Relaxed surfaces of TbSnGe (Cmcm)

Miller indices refer to the conventional cell with roughly a = 4.2 Å, b = 16.8 Å, c = 4.0 Å. A slab's termination, or an adsorbate's site, needn't be the most stable one. Unless it was free, the lattice is the bulk crystal's, which may come from another functional.

A (010) slab with H added as an adsorbate (Ge4HSn4Tb4), relaxed in RPBE with the first 6 atoms held:
13
Lattice="4.1165 4.3425 0 -4.1165 4.3425 0 0 0 21.2182" pbc="T T F"
Sn -3.087 4.343 6.023
Sn 1.029 4.343 6.023
Sn -1.029 2.171 6.835
Sn -1.029 6.514 6.835
Tb -1.029 4.343 9.121
Tb 3.087 4.343 9.121
Ge 1.029 2.171 9.76
Ge 1.029 6.514 9.76
Ge -1.029 2.305 11.569
Ge -1.029 6.38 11.569
Tb -3.325 4.343 12.174
Tb 1.267 4.343 12.175
H 3.087 4.343 13.482

A (010) slab with H added as an adsorbate (Ge4HSn4Tb4), relaxed in RPBE with the first 6 atoms held:
13
Lattice="4.1165 4.3425 0 -4.1165 4.3425 0 0 0 21.2182" pbc="T T F"
Tb -3.087 4.343 6.691
Tb 1.029 4.343 6.691
Ge -1.029 2.171 6.993
Ge -1.029 6.514 6.993
Ge 1.029 2.171 8.894
Ge 1.029 6.514 8.894
Tb -0.993 4.343 9.617
Tb 3.051 4.343 9.617
H 1.029 4.327 10.712
Sn -1.046 2.175 11.949
Sn -1.023 6.514 11.949
Sn -3.095 4.354 12.649
Sn 1.026 4.335 12.688

A (010) slab with H added as an adsorbate (Ge4HSn4Tb4), relaxed in RPBE with the first 6 atoms held:
13
Lattice="4.1165 4.3425 0 -4.1165 4.3425 0 0 0 21.2182" pbc="T T F"
Tb -3.087 4.343 6.691
Tb 1.029 4.343 6.691
Ge -1.029 2.171 6.993
Ge -1.029 6.514 6.993
Ge 1.029 2.171 8.894
Ge 1.029 6.514 8.894
Tb -1.022 4.343 9.58
Tb 3.08 4.343 9.58
Sn -1.029 2.171 11.824
Sn -1.029 6.514 11.824
Sn -3.087 4.343 12.266
Sn 1.029 4.343 12.669
H -3.087 4.343 14.009

A (010) slab with NH2 added as an adsorbate (Ge4H2NSn4Tb4), relaxed in RPBE with the first 6 atoms held:
15
Lattice="4.1165 4.3425 0 -4.1165 4.3425 0 0 0 21.2182" pbc="T T F"
Sn -3.087 4.343 6.023
Sn 1.029 4.343 6.023
Sn -1.029 2.171 6.835
Sn -1.029 6.514 6.835
Tb -1.029 4.343 9.121
Tb 3.087 4.343 9.121
Ge 1.029 2.171 9.75
Ge 1.029 6.514 9.751
Ge -1.029 2.315 11.539
Ge -1.029 6.37 11.539
Tb -3.335 4.343 12.216
Tb 1.277 4.343 12.216
N 3.088 4.343 13.885
H 3.087 3.522 14.503
H 3.088 5.164 14.502

A (010) slab with NH2 added as an adsorbate (Ge4H2NSn4Tb4), relaxed in RPBE with the first 6 atoms held:
15
Lattice="4.1165 4.3425 0 -4.1165 4.3425 0 0 0 21.2182" pbc="T T F"
Sn -3.087 4.343 6.023
Sn 1.029 4.343 6.023
Sn -1.029 2.171 6.835
Sn -1.029 6.514 6.835
Tb -1.029 4.343 9.121
Tb 3.087 4.343 9.121
Ge 1.029 2.189 9.77
Ge 1.029 6.496 9.77
Ge -1.03 2.168 11.594
Ge -1.03 6.517 11.594
Tb -3.085 4.343 12.011
Tb 1.023 4.343 12.342
N 0.977 4.343 14.536
H 0.961 3.528 15.154
H 0.961 5.157 15.154
